Relaxed point defects in Al2GeO5 (Cmcm)

Each is one defect in a periodic cell, named by the atoms that it adds and removes. Nearby atoms may have rearranged, and its site needn't be the most stable one. Unless it was free, the lattice is the bulk crystal's, which may come from another functional.

One O vacancy (Al24Ge12O59, charge +2), loosely relaxed in r2SCAN:
95
Lattice="-3.5799 9.3388 0 -3.5799 0 -9.4287 -8.9498 -4.6694 0" pbc="T T T"
Al -14.298 1.302 -8.866
Al -12.554 5.939 -8.874
Al -12.544 -3.445 -8.839
O -10.777 -2.906 -8.752
Al -10.728 1.263 -8.842
Al -7.15 1.252 -8.784
O -12.497 1.786 -8.795
Al -8.951 5.944 -8.826
O -5.354 1.75 -8.672
O -10.765 6.409 -8.653
O -7.15 6.394 -8.678
O -8.946 1.723 -8.621
O -10.833 -0.471 -8.384
O -12.517 4.21 -8.369
O -5.303 4.221 -8.362
O -7.181 -0.485 -8.308
O -8.946 4.194 -8.34
O -7.146 8.847 -8.346
Ge -10.77 -1.695 -7.096
O -3.568 2.224 -7.075
O -14.284 2.268 -7.103
O -10.77 2.293 -7.07
Ge -8.957 2.923 -7.061
Ge -12.534 2.982 -7.073
Ge -5.341 2.969 -7.089
O -8.947 6.927 -7.068
Ge -7.15 7.542 -7.095
O -9.023 -2.391 -7.015
Ge -7.158 -1.751 -7.039
O -7.106 2.276 -7.001
O -7.086 -0.459 -5.773
O -3.567 -0.535 -5.799
O -10.783 -0.433 -5.804
O -12.611 4.245 -5.791
O -8.965 4.181 -5.784
O -5.299 4.222 -5.79
O -8.965 1.725 -5.459
O -10.74 6.419 -5.459
O -7.139 6.371 -5.476
Al -3.576 1.158 -5.418
O -12.538 1.802 -5.434
Al -8.962 -3.372 -5.295
O -10.839 -2.793 -5.292
Al -10.772 1.32 -5.307
Al -7.16 1.277 -5.295
O -5.273 1.858 -5.31
Al -8.936 5.926 -5.317
Al -5.348 5.978 -5.304
Al -10.527 -1.212 -4.175
Al -5.576 3.443 -4.171
Al -7.081 -1.268 -4.119
Al -12.56 3.409 -4.136
Al -9.007 3.399 -4.12
Al -7.151 8.065 -4.107
O -5.331 -1.757 -3.97
O -8.861 -1.732 -3.963
O -10.766 2.921 -3.978
O -7.238 2.911 -3.959
O -5.388 7.586 -3.976
O -10.809 0.464 -3.653
O -3.577 0.542 -3.678
O -8.954 5.134 -3.65
O -7.121 0.48 -3.636
O -5.319 5.125 -3.645
O -12.555 5.161 -3.642
O -5.161 2.51 -2.565
O -1.987 2.513 -2.559
Ge -8.914 -2.935 -2.362
Ge -10.778 1.738 -2.354
Ge -7.185 1.725 -2.356
O -12.555 2.414 -2.359
Ge -8.926 6.371 -2.352
O -7.124 -2.297 -2.346
O -8.977 2.352 -2.345
Ge -5.366 6.393 -2.345
O -7.147 7.046 -2.341
Ge -3.575 1.617 -2.249
O -9.031 -4.197 -1.084
O -10.817 0.472 -1.086
O -7.056 0.462 -1.086
O -8.926 5.103 -1.088
O -5.336 5.136 -1.067
O -3.572 0.389 -1.021
O -9.017 -1.721 -0.885
O -7.069 2.916 -0.852
O -5.367 -1.786 -0.703
O -10.758 2.926 -0.743
O -5.377 7.558 -0.683
Al -7.164 -1.296 -0.613
O -3.578 2.834 -0.636
Al -8.94 3.364 -0.592
Al -5.323 3.428 -0.566
Al -1.824 3.429 -0.584
Al -3.597 8.056 -0.584
Al -3.585 -1.346 -0.515

One Al vacancy (Al23Ge12O60, charge -3), loosely relaxed in r2SCAN:
95
Lattice="-3.5799 9.3388 0 -3.5799 0 -9.4287 -8.9498 -4.6694 0" pbc="T T T"
Al -14.349 1.287 -8.864
Al -10.739 1.289 -8.87
Al -8.934 5.957 -8.855
Al -7.145 1.277 -8.834
O -12.537 1.787 -8.753
Al -12.532 5.951 -8.833
O -10.635 -2.788 -8.706
O -8.935 1.761 -8.712
O -5.472 1.884 -8.705
O -10.742 6.427 -8.73
O -7.167 6.299 -8.592
O -8.985 4.2 -8.362
O -5.228 4.255 -8.354
O -7.179 -0.469 -8.345
O -10.812 -0.411 -8.341
O -12.523 4.208 -8.343
O -7.168 8.843 -8.267
Ge -10.805 -1.773 -7.134
Ge -7.16 -1.733 -7.057
O -10.734 2.27 -7.096
Ge -12.531 2.93 -7.069
Ge -8.947 2.943 -7.073
Ge -5.31 2.915 -7.149
O -8.988 6.919 -7.05
O -5.339 6.931 -7.053
Ge -7.162 7.613 -7.062
O -8.907 -2.407 -7.016
O -7.193 2.276 -7.009
O -3.592 2.41 -6.81
O -10.664 -0.502 -5.812
O -7.144 -0.472 -5.778
O -12.49 4.185 -5.79
O -8.978 4.202 -5.785
O -5.474 4.175 -5.82
O -3.583 -0.477 -5.743
O -12.512 1.695 -5.479
O -7.157 6.403 -5.457
O -10.726 -2.954 -5.417
O -8.972 1.748 -5.421
O -5.407 1.724 -5.367
O -10.717 6.412 -5.395
Al -8.943 -3.376 -5.293
Al -10.738 1.22 -5.31
Al -7.172 1.27 -5.291
Al -3.591 1.287 -5.305
Al -5.37 5.913 -5.33
Al -8.938 5.951 -5.285
Al -10.726 -1.327 -4.157
Al -5.391 3.347 -4.182
Al -7.158 -1.312 -4.116
Al -12.523 3.421 -4.105
Al -8.968 3.381 -4.128
Al -7.142 8.073 -4.12
O -5.338 -1.756 -3.989
O -8.938 -1.748 -4.013
O -10.739 2.919 -3.972
O -7.196 2.907 -3.956
O -3.596 2.93 -3.992
O -5.36 7.579 -4.017
O -10.737 0.438 -3.652
O -5.38 5.107 -3.663
O -12.514 5.157 -3.678
O -7.2 0.444 -3.633
O -3.592 0.469 -3.618
O -8.9 5.124 -3.628
O -12.54 2.339 -2.458
O -10.765 -2.305 -2.421
O -7.116 -2.323 -2.414
Ge -10.782 1.697 -2.356
Ge -7.169 1.706 -2.352
Ge -3.572 1.751 -2.354
O -5.391 2.375 -2.371
Ge -5.339 6.377 -2.376
O -7.115 7.052 -2.365
Ge -8.948 -2.928 -2.323
O -8.977 2.362 -2.321
Ge -8.938 6.405 -2.346
O -8.983 -4.233 -1.213
O -10.833 0.454 -1.077
O -7.079 0.46 -1.071
O -3.562 0.474 -1.064
O -8.939 5.125 -1.068
O -5.385 5.125 -1.087
O -8.938 -1.556 -1.015
O -5.339 -1.715 -0.809
O -3.595 2.964 -0.803
O -10.797 2.908 -0.712
O -7.166 2.922 -0.733
O -5.328 7.562 -0.703
Al -3.554 -1.275 -0.583
Al -8.982 3.377 -0.567
Al -5.371 3.386 -0.6
Al -7.203 -1.328 -0.537
Al -1.727 3.342 -0.548
Al -3.588 8.271 -0.472

One Al vacancy (Al23Ge12O60, charge -2, atomic moments summing to 0.9 μB), loosely relaxed in r2SCAN:
95
Lattice="-3.5799 9.3388 0 -3.5799 0 -9.4287 -8.9498 -4.6694 0" pbc="T T T"
Al -14.323 1.279 -8.864
Al -10.74 1.293 -8.866
Al -8.956 5.951 -8.854
Al -7.153 1.284 -8.835
Al -12.534 5.946 -8.826
O -10.634 -2.788 -8.708
O -12.531 1.786 -8.732
O -8.943 1.769 -8.706
O -5.467 1.874 -8.708
O -7.165 6.347 -8.683
O -10.753 6.429 -8.714
O -7.193 -0.464 -8.352
O -8.967 4.207 -8.354
O -7.149 8.86 -8.383
O -10.798 -0.407 -8.335
O -12.52 4.211 -8.329
O -5.26 4.25 -8.344
Ge -10.795 -1.765 -7.131
Ge -7.168 -1.726 -7.067
O -10.74 2.282 -7.077
Ge -12.53 2.945 -7.055
Ge -8.946 2.947 -7.065
Ge -5.311 2.905 -7.135
O -8.975 6.94 -7.073
O -5.352 6.952 -7.07
Ge -7.162 7.659 -7.11
O -8.918 -2.408 -6.996
O -7.192 2.279 -7.012
O -3.577 2.411 -6.812
O -10.667 -0.5 -5.808
O -7.15 -0.47 -5.786
O -3.575 -0.455 -5.789
O -12.496 4.204 -5.753
O -8.983 4.208 -5.78
O -5.46 4.181 -5.818
O -12.523 1.722 -5.46
O -7.157 6.428 -5.473
O -10.718 -2.953 -5.373
O -5.401 1.728 -5.386
O -8.974 1.751 -5.418
O -10.718 6.413 -5.381
Al -8.941 -3.375 -5.268
Al -10.738 1.225 -5.315
Al -7.172 1.276 -5.293
Al -3.587 1.3 -5.305
Al -5.383 5.917 -5.332
Al -8.931 5.954 -5.286
Al -10.746 -1.323 -4.163
Al -5.395 3.354 -4.181
Al -7.144 8.071 -4.151
Al -7.135 -1.305 -4.132
Al -12.525 3.383 -4.106
Al -8.963 3.381 -4.125
O -8.936 -1.755 -3.995
O -5.338 -1.754 -4
O -7.189 2.904 -3.97
O -3.601 2.925 -3.98
O -5.359 7.581 -4.003
O -10.746 2.916 -3.947
O -10.752 0.437 -3.653
O -5.376 5.112 -3.664
O -7.193 0.44 -3.638
O -3.593 0.462 -3.634
O -12.517 5.119 -3.567
O -8.898 5.124 -3.627
Ge -8.945 -2.827 -2.351
O -10.763 -2.312 -2.403
O -7.117 -2.324 -2.41
Ge -10.753 1.691 -2.357
Ge -7.165 1.7 -2.357
Ge -3.588 1.743 -2.362
O -5.395 2.371 -2.37
Ge -5.367 6.37 -2.375
O -3.595 7.032 -2.369
O -7.129 7.051 -2.378
O -8.958 2.36 -2.338
Ge -8.928 6.399 -2.348
O -8.965 -4.308 -1.265
O -10.787 0.445 -1.079
O -7.106 0.456 -1.07
O -3.563 0.478 -1.07
O -8.944 5.128 -1.063
O -5.406 5.123 -1.085
O -8.937 -1.616 -0.959
O -5.345 -1.715 -0.813
O -3.599 2.958 -0.8
O -10.751 2.9 -0.738
O -7.162 2.919 -0.726
O -5.37 7.563 -0.72
Al -3.574 -1.265 -0.588
Al -8.958 3.382 -0.562
Al -5.373 3.386 -0.592
Al -7.182 -1.319 -0.522
Al -1.752 3.341 -0.53
Al -3.584 8.06 -0.505

One Ge vacancy (Al24Ge11O60, charge -4), loosely relaxed in r2SCAN:
95
Lattice="-3.5799 9.3388 0 -3.5799 0 -9.4287 -8.9498 -4.6694 0" pbc="T T T"
O -12.525 1.659 -9.022
Al -7.182 1.301 -8.866
Al -8.934 5.961 -8.874
Al -12.523 -3.41 -8.827
Al -14.252 1.308 -8.802
Al -10.807 1.304 -8.778
O -8.95 1.777 -8.832
Al -12.521 5.871 -8.823
O -7.163 6.433 -8.814
O -10.747 -2.894 -8.709
O -5.377 1.725 -8.663
O -10.718 6.468 -8.683
O -8.938 4.216 -8.354
O -5.367 4.182 -8.363
O -10.76 -0.468 -8.35
O -7.174 -0.435 -8.346
O -12.48 4.26 -8.323
O -7.146 8.861 -8.347
O -8.946 -2.339 -7.066
Ge -10.726 -1.722 -7.066
Ge -7.15 -1.721 -7.068
O -10.63 2.085 -7.071
O -7.214 2.27 -7.08
O -3.575 2.27 -7.072
Ge -9.038 2.928 -7.073
Ge -5.392 2.92 -7.078
O -5.48 6.735 -7.075
O -8.901 6.943 -7.065
Ge -7.074 7.579 -7.076
O -10.75 -0.457 -5.79
O -3.575 -0.472 -5.796
O -7.161 -0.439 -5.788
O -8.942 4.201 -5.796
O -5.365 4.178 -5.794
O -12.558 4.256 -5.816
O -5.372 1.723 -5.488
O -10.744 -2.882 -5.425
Al -5.31 5.963 -5.368
O -10.722 6.466 -5.447
Al -8.948 -3.473 -5.32
Al -10.814 1.321 -5.338
Al -7.18 1.308 -5.26
Al -3.571 1.27 -5.314
O -8.95 1.765 -5.33
Al -8.937 5.937 -5.297
O -7.168 6.438 -5.32
O -12.546 1.657 -5.125
Al -12.539 3.363 -4.354
Al -7.162 -1.264 -4.127
Al -10.722 -1.244 -4.139
Al -8.964 3.352 -4.127
Al -5.374 3.423 -4.121
Al -7.157 8.034 -4.139
O -8.94 -1.711 -3.951
O -5.384 -1.727 -3.955
O -7.132 2.919 -4.017
O -3.583 2.936 -3.993
O -10.756 2.965 -3.934
O -5.383 7.65 -3.9
O -3.607 0.471 -3.654
O -8.963 5.128 -3.655
O -10.678 0.468 -3.628
O -7.109 0.471 -3.621
O -12.516 5.145 -3.608
O -5.463 5.138 -3.644
O -8.933 2.334 -2.454
Ge -8.946 -2.949 -2.353
O -10.75 -2.27 -2.364
Ge -3.581 1.735 -2.371
Ge -10.741 1.764 -2.363
O -5.349 2.397 -2.38
Ge -8.948 6.382 -2.354
Ge -5.355 6.417 -2.387
O -7.159 -2.271 -2.335
Ge -7.179 1.738 -2.318
O -3.596 7.013 -2.273
O -7.172 7.065 -2.341
O -10.815 0.48 -1.085
O -7.069 0.457 -1.07
O -3.549 0.467 -1.089
O -8.948 5.139 -1.099
O -5.39 5.137 -1.09
O -8.99 -4.199 -1.046
O -10.727 2.978 -0.796
O -7.152 2.969 -0.82
O -8.961 -1.731 -0.74
O -5.363 -1.726 -0.722
O -3.563 2.926 -0.735
O -5.393 7.612 -0.718
Al -7.144 -1.269 -0.571
Al -3.588 -1.281 -0.573
Al -5.383 3.386 -0.576
Al -1.789 3.442 -0.609
Al -3.569 8.023 -0.593
Al -8.947 3.369 -0.356

One Ge vacancy (Al24Ge11O60, charge -3, atomic moments summing to 0.9 μB), loosely relaxed in r2SCAN:
95
Lattice="-3.5799 9.3388 0 -3.5799 0 -9.4287 -8.9498 -4.6694 0" pbc="T T T"
Al -12.537 -3.401 -8.872
Al -7.181 1.296 -8.876
O -12.525 1.694 -8.942
Al -8.926 5.952 -8.876
Al -14.26 1.299 -8.794
Al -10.791 1.313 -8.776
O -8.941 1.773 -8.847
Al -12.527 5.979 -8.773
O -7.162 6.43 -8.822
O -10.758 -2.889 -8.698
O -5.384 1.726 -8.685
O -10.713 6.463 -8.663
O -10.768 -0.46 -8.353
O -7.164 -0.439 -8.355
O -5.372 4.179 -8.362
O -7.149 8.874 -8.372
O -8.929 4.213 -8.35
O -12.513 4.338 -8.168
O -8.95 -2.303 -7.065
Ge -10.765 -1.702 -7.065
Ge -7.114 -1.707 -7.069
O -10.611 2.118 -7.07
O -7.211 2.267 -7.084
O -3.591 2.274 -7.076
Ge -9.009 2.94 -7.06
Ge -5.397 2.919 -7.079
O -5.495 6.759 -7.075
O -8.886 6.95 -7.068
Ge -7.088 7.594 -7.094
O -12.553 4.333 -5.957
O -3.57 -0.476 -5.803
O -10.766 -0.449 -5.785
O -7.142 -0.441 -5.783
O -8.93 4.211 -5.773
O -5.376 4.175 -5.793
O -5.379 1.725 -5.485
O -10.708 6.457 -5.469
Al -8.944 -3.362 -5.364
O -10.756 -2.881 -5.444
Al -5.326 5.953 -5.378
Al -10.805 1.33 -5.34
Al -7.175 1.301 -5.252
Al -3.588 1.264 -5.318
O -8.939 1.762 -5.327
O -7.161 6.43 -5.296
O -12.554 1.696 -5.193
Al -8.923 5.942 -5.249
Al -12.541 3.359 -4.427
Al -7.137 -1.268 -4.126
Al -10.738 -1.247 -4.137
Al -8.965 3.339 -4.123
Al -5.38 3.425 -4.116
Al -7.157 8.025 -4.142
O -5.38 -1.76 -3.954
O -8.928 -1.749 -3.992
O -7.134 2.919 -3.996
O -3.593 2.928 -3.984
O -10.769 2.962 -3.984
O -5.368 7.664 -3.903
O -3.622 0.462 -3.659
O -12.514 5.109 -3.728
O -10.696 0.467 -3.632
O -7.113 0.461 -3.613
O -8.972 5.103 -3.595
O -5.427 5.147 -3.648
O -8.948 2.328 -2.466
Ge -8.949 -2.995 -2.414
O -10.732 -2.302 -2.403
Ge -3.591 1.73 -2.377
Ge -10.735 1.752 -2.359
O -5.371 2.395 -2.358
Ge -5.339 6.412 -2.382
O -7.161 -2.319 -2.336
Ge -7.191 1.739 -2.316
Ge -8.942 6.339 -2.293
O -7.176 7.038 -2.325
O -3.573 7.001 -2.261
O -8.981 -4.223 -1.104
O -10.77 0.477 -1.078
O -7.102 0.458 -1.067
O -3.556 0.459 -1.099
O -5.399 5.128 -1.09
O -8.935 5.105 -0.974
O -3.553 2.927 -0.769
O -10.709 2.98 -0.755
O -7.178 2.967 -0.767
O -8.964 -1.763 -0.742
O -5.372 -1.754 -0.706
O -5.387 7.604 -0.728
Al -7.172 -1.268 -0.571
Al -3.576 -1.28 -0.583
Al -5.384 3.375 -0.576
Al -1.782 3.432 -0.608
Al -3.561 8.01 -0.598
Al -8.953 3.364 -0.265

One interstitial O atom (Al24Ge12O61, charge -2), loosely relaxed in r2SCAN:
97
Lattice="-3.5799 9.3388 0 -3.5799 0 -9.4287 -8.9498 -4.6694 0" pbc="T T T"
O -12.47 1.63 -9.203
Al -12.556 -3.403 -8.868
Al -14.196 1.169 -8.851
Al -10.784 1.216 -8.85
Al -7.197 1.241 -8.855
Al -12.505 5.87 -8.876
O -5.403 1.707 -8.754
Al -8.864 5.967 -8.819
O -10.736 -2.986 -8.678
O -9.001 1.718 -8.656
O -10.714 6.384 -8.725
O -7.026 6.473 -8.588
O -10.763 -0.532 -8.363
O -7.183 -0.499 -8.359
O -12.389 4.12 -8.408
O -5.41 4.096 -8.403
O -8.947 4.187 -8.359
O -7.372 8.904 -8.403
O -8.913 -2.445 -7.06
Ge -10.74 -1.802 -7.077
Ge -7.122 -1.757 -7.074
O -13.76 1.578 -7.142
O -10.892 2.188 -7.096
O -7.189 2.232 -7.083
O -3.609 2.226 -7.092
Ge -9.053 2.893 -7.088
Ge -5.407 2.885 -7.086
O -8.947 6.89 -7.077
Ge -12.753 3.107 -6.968
Ge -7.06 7.78 -7.039
O -14.4 3.833 -6.669
O -10.783 -0.498 -5.814
O -7.192 -0.475 -5.805
O -5.384 4.123 -5.79
O -8.953 4.175 -5.81
O -4.079 -0.444 -5.738
O -12.117 4.224 -5.721
O -10.738 -2.95 -5.474
O -9.014 1.733 -5.486
O -7.049 6.475 -5.509
O -5.401 1.751 -5.426
Al -8.878 5.931 -5.352
Al -5.275 5.857 -5.374
O -10.686 6.456 -5.369
Al -8.911 -3.414 -5.288
Al -3.616 1.242 -5.318
Al -10.802 1.252 -5.322
Al -7.192 1.268 -5.305
O -12.517 1.799 -5.108
Al -7.135 -1.313 -4.153
Al -7.162 8.062 -4.159
Al -10.741 -1.281 -4.146
Al -5.38 3.345 -4.145
Al -12.491 3.369 -4.079
Al -8.94 3.376 -4.127
O -8.955 -1.766 -3.985
O -7.174 2.869 -4.029
O -3.563 2.91 -4.005
O -5.339 -1.771 -3.895
O -5.392 7.653 -3.873
O -10.69 2.974 -3.841
O -7.181 0.427 -3.655
O -10.675 0.454 -3.651
O -3.494 0.456 -3.653
O -8.834 5.126 -3.682
O -5.428 5.104 -3.656
O -12.599 5.131 -3.634
Ge -8.948 -2.95 -2.366
O -7.157 -2.321 -2.363
Ge -7.13 1.686 -2.361
Ge -3.578 1.684 -2.366
O -8.904 2.315 -2.389
O -5.34 2.343 -2.447
Ge -8.924 6.35 -2.362
Ge -5.353 6.39 -2.385
O -10.748 -2.292 -2.34
Ge -10.728 1.722 -2.349
O -12.53 2.368 -2.335
O -7.149 6.996 -2.285
O -8.918 -4.211 -1.096
O -10.865 0.412 -1.107
O -6.964 0.409 -1.102
O -3.622 0.406 -1.088
O -8.969 5.062 -1.108
O -5.241 5.144 -1.069
O -7.08 2.954 -0.868
O -10.738 2.938 -0.791
O -8.942 -1.756 -0.742
O -5.368 -1.834 -0.701
O -3.621 2.845 -0.735
O -5.343 7.556 -0.695
Al -7.133 -1.314 -0.599
Al -3.565 -1.348 -0.57
Al -8.908 3.28 -0.62
Al -1.824 3.338 -0.612
Al -5.359 3.417 -0.601
Al -3.564 8.049 -0.578

One interstitial O atom (Al24Ge12O61, charge -1, atomic moments summing to 0.9 μB), loosely relaxed in r2SCAN:
97
Lattice="-3.5799 9.3388 0 -3.5799 0 -9.4287 -8.9498 -4.6694 0" pbc="T T T"
O -12.463 1.648 -9.141
Al -12.555 -3.4 -8.855
Al -14.229 1.214 -8.907
Al -10.757 1.209 -8.875
Al -7.181 1.251 -8.854
Al -12.509 5.878 -8.872
Al -8.896 5.951 -8.832
O -10.738 -3 -8.662
O -5.393 1.731 -8.748
O -10.721 6.391 -8.727
O -8.984 1.718 -8.645
O -7.067 6.454 -8.583
O -10.756 -0.532 -8.369
O -7.174 -0.49 -8.36
O -12.403 4.127 -8.389
O -5.373 4.141 -8.4
O -8.958 4.185 -8.36
O -7.35 8.897 -8.387
O -8.917 -2.432 -7.063
Ge -10.742 -1.803 -7.083
Ge -7.151 -1.743 -7.074
O -13.813 1.64 -7.147
O -10.864 2.18 -7.099
O -3.611 2.247 -7.089
O -7.168 2.261 -7.08
Ge -9.002 2.901 -7.086
Ge -5.39 2.927 -7.083
O -8.972 6.903 -7.078
Ge -7.198 7.71 -7.053
Ge -12.571 3.037 -6.982
O -14.406 3.531 -6.686
O -10.77 -0.518 -5.806
O -7.174 -0.468 -5.803
O -8.974 4.176 -5.803
O -5.355 4.165 -5.786
O -3.975 -0.426 -5.749
O -12.177 4.232 -5.727
O -10.741 -3.006 -5.515
O -9 1.731 -5.496
O -7.095 6.449 -5.522
O -5.397 1.768 -5.422
O -10.701 6.453 -5.378
Al -8.917 -3.399 -5.277
Al -10.772 1.227 -5.315
Al -7.18 1.274 -5.302
Al -3.618 1.274 -5.298
Al -8.908 5.927 -5.325
Al -5.305 5.908 -5.318
O -12.495 1.803 -5.168
Al -7.14 -1.309 -4.152
Al -10.738 -1.279 -4.128
Al -12.491 3.37 -4.087
Al -8.939 3.38 -4.121
Al -5.374 3.357 -4.149
Al -7.17 8.069 -4.145
O -8.962 -1.778 -4
O -7.174 2.878 -4.023
O -3.554 2.902 -4.016
O -5.345 -1.773 -3.922
O -10.691 2.967 -3.851
O -5.394 7.611 -3.932
O -7.187 0.433 -3.655
O -10.672 0.454 -3.652
O -8.849 5.123 -3.667
O -3.503 0.458 -3.642
O -12.604 5.124 -3.627
O -5.42 5.108 -3.641
Ge -8.948 -2.953 -2.36
O -7.157 -2.317 -2.372
Ge -10.73 1.723 -2.36
Ge -7.128 1.694 -2.367
Ge -3.576 1.69 -2.356
O -8.912 2.324 -2.371
O -5.336 2.358 -2.44
Ge -8.931 6.353 -2.357
Ge -5.358 6.393 -2.373
O -10.746 -2.289 -2.34
O -12.533 2.38 -2.347
O -7.152 7.016 -2.304
O -8.912 -4.209 -1.084
O -10.866 0.412 -1.123
O -6.97 0.413 -1.11
O -3.617 0.415 -1.081
O -8.976 5.061 -1.099
O -5.259 5.142 -1.07
O -7.08 2.941 -0.85
O -8.936 -1.753 -0.75
O -5.373 -1.834 -0.705
O -10.748 2.905 -0.746
O -3.612 2.857 -0.728
O -5.348 7.56 -0.707
Al -7.136 -1.309 -0.608
Al -3.573 -1.335 -0.572
Al -8.906 3.286 -0.612
Al -1.811 3.346 -0.602
Al -5.355 3.414 -0.606
Al -3.573 8.06 -0.582

One interstitial Ge atom (Al24Ge13O60, charge +4), loosely relaxed in r2SCAN:
97
Lattice="-3.5799 9.3388 0 -3.5799 0 -9.4287 -8.9498 -4.6694 0" pbc="T T T"
Al -12.53 -3.411 -8.881
Al -7.201 1.268 -8.87
Al -14.391 1.364 -8.898
Al -10.713 1.375 -8.893
Al -8.966 5.947 -8.866
Al -12.488 5.984 -8.894
O -10.724 -2.914 -8.684
O -8.969 1.748 -8.705
O -5.39 1.762 -8.694
O -10.733 6.445 -8.714
O -7.183 6.415 -8.719
O -7.148 -0.449 -8.355
O -12.553 1.514 -8.391
O -12.537 4.192 -8.439
O -8.956 4.212 -8.376
O -7.188 8.884 -8.363
O -11.042 -0.442 -8.235
O -5.099 4.224 -8.24
O -8.918 -2.379 -7.076
Ge -10.681 -1.921 -7.075
Ge -7.118 -1.693 -7.073
Ge -12.545 0.081 -7.069
O -7.202 2.295 -7.079
O -3.59 2.274 -7.071
O -10.747 2.359 -7.084
Ge -5.444 2.746 -7.069
Ge -8.975 2.985 -7.083
Ge -12.556 3.062 -7.084
O -8.944 6.955 -7.076
O -5.41 7.03 -7.072
Ge -7.197 7.649 -7.068
O -11.051 -0.448 -5.898
O -5.087 4.222 -5.902
O -3.601 -0.452 -5.778
O -7.163 -0.437 -5.793
O -8.934 4.218 -5.799
O -12.545 1.518 -5.75
O -12.538 4.188 -5.73
O -10.733 -2.914 -5.461
O -8.962 1.75 -5.46
O -10.735 6.449 -5.453
O -5.393 1.764 -5.445
O -7.181 6.426 -5.429
Al -8.91 -3.363 -5.275
Al -7.202 1.277 -5.263
Al -3.588 1.258 -5.258
Al -10.701 1.367 -5.251
Al -8.967 5.953 -5.309
Al -5.438 6.041 -5.245
Al -7.182 -1.261 -4.151
Al -8.955 3.42 -4.154
Al -10.775 -1.301 -4.089
O -10.805 2.876 -4.067
Al -5.357 3.384 -4.074
Al -7.168 8.068 -4.124
O -8.986 -1.716 -4.046
O -5.385 -1.719 -3.977
O -7.15 2.935 -4.012
O -3.594 2.889 -3.965
Al -12.527 3.509 -3.993
O -5.304 7.551 -4.032
O -10.752 0.444 -3.673
O -5.364 5.131 -3.676
O -7.193 0.47 -3.619
O -3.54 0.46 -3.622
O -9.011 5.147 -3.649
O -12.522 5.204 -3.623
O -7.19 -2.221 -2.367
Ge -10.745 1.678 -2.36
Ge -7.178 1.717 -2.354
O -8.986 2.422 -2.413
Ge -8.965 6.464 -2.421
O -7.159 7.081 -2.393
Ge -8.947 -2.912 -2.334
O -10.737 -2.263 -2.345
Ge -3.583 1.712 -2.338
O -12.496 2.396 -2.334
O -5.394 2.395 -2.32
Ge -5.385 6.387 -2.349
O -8.907 -4.216 -1.093
O -3.59 0.465 -1.073
O -5.406 5.116 -1.1
O -8.958 5.228 -1.124
O -10.735 0.438 -1.047
O -7.209 0.469 -1.033
O -5.371 7.583 -0.773
O -8.954 -1.778 -0.702
O -5.396 -1.699 -0.702
O -10.682 2.871 -0.67
O -7.248 2.886 -0.693
O -3.57 2.928 -0.695
Al -8.972 3.535 -0.749
Al -7.186 -1.274 -0.634
Al -3.58 -1.272 -0.584
Al -5.373 3.396 -0.588
Al -1.777 3.364 -0.608
Al -3.593 8.057 -0.576

One interstitial Ge atom (Al24Ge13O60, charge +3, atomic moments summing to 0.9 μB), loosely relaxed in r2SCAN:
97
Lattice="-3.5799 9.3388 0 -3.5799 0 -9.4287 -8.9498 -4.6694 0" pbc="T T T"
Al -12.523 -3.401 -8.859
Al -14.393 1.339 -8.897
Al -10.693 1.338 -8.908
Al -7.189 1.259 -8.871
Al -8.957 5.941 -8.858
Al -12.484 5.959 -8.887
O -10.713 -2.94 -8.668
O -5.385 1.741 -8.676
O -8.956 1.756 -8.724
O -10.723 6.432 -8.73
O -7.182 6.428 -8.708
O -12.54 1.544 -8.483
O -7.16 -0.463 -8.358
O -12.514 4.177 -8.426
O -8.954 4.206 -8.367
O -7.174 8.882 -8.353
O -10.823 -0.466 -8.299
O -5.291 4.208 -8.29
O -8.889 -2.423 -7.076
Ge -10.643 -1.888 -7.077
Ge -7.122 -1.707 -7.074
Ge -12.533 0.076 -7.063
O -10.739 2.321 -7.078
O -7.212 2.259 -7.077
O -3.58 2.284 -7.069
Ge -5.462 2.782 -7.067
Ge -12.539 3.03 -7.081
Ge -8.967 2.971 -7.079
O -8.949 6.947 -7.073
O -5.388 7.001 -7.07
Ge -7.186 7.638 -7.065
O -10.837 -0.466 -5.848
O -7.17 -0.457 -5.792
O -3.593 -0.458 -5.778
O -8.935 4.212 -5.796
O -5.28 4.206 -5.842
O -12.535 1.547 -5.658
O -12.517 4.176 -5.736
O -10.718 -2.937 -5.479
O -5.387 1.74 -5.462
O -8.949 1.76 -5.435
O -10.724 6.435 -5.428
O -7.181 6.431 -5.432
Al -8.906 -3.384 -5.272
Al -7.189 1.262 -5.275
Al -3.577 1.267 -5.277
Al -8.958 5.945 -5.301
Al -10.683 1.338 -5.241
Al -5.44 6.012 -5.236
Al -10.749 -1.293 -4.107
Al -7.17 -1.277 -4.143
Al -8.947 3.409 -4.148
Al -5.359 3.389 -4.095
Al -7.159 8.069 -4.121
O -8.969 -1.739 -4.018
O -5.374 -1.724 -3.962
O -10.786 2.879 -4.047
O -7.147 2.923 -3.992
O -3.58 2.897 -4.001
Al -12.525 3.48 -4.014
O -5.315 7.553 -4.029
O -10.748 0.445 -3.65
O -7.18 0.46 -3.632
O -3.535 0.466 -3.632
O -8.982 5.141 -3.643
O -5.355 5.13 -3.647
O -12.525 5.18 -3.616
O -7.181 -2.242 -2.356
Ge -10.741 1.692 -2.357
Ge -7.167 1.718 -2.37
O -8.977 2.414 -2.396
Ge -8.953 6.448 -2.402
O -7.145 7.07 -2.384
Ge -8.945 -2.916 -2.334
O -10.733 -2.264 -2.346
Ge -3.574 1.713 -2.344
O -12.499 2.401 -2.339
O -5.375 2.389 -2.337
Ge -5.37 6.387 -2.339
O -8.915 -4.206 -1.079
O -10.735 0.446 -1.061
O -7.196 0.463 -1.068
O -3.582 0.455 -1.08
O -5.376 5.115 -1.086
O -8.954 5.195 -1.117
O -5.362 7.587 -0.765
O -8.95 -1.766 -0.68
O -5.379 -1.728 -0.723
O -10.694 2.879 -0.676
O -7.218 2.886 -0.708
O -3.568 2.912 -0.71
Al -8.959 3.496 -0.722
Al -7.163 -1.274 -0.618
Al -3.574 -1.284 -0.586
Al -5.365 3.387 -0.585
Al -1.786 3.375 -0.593
Al -3.586 8.067 -0.572
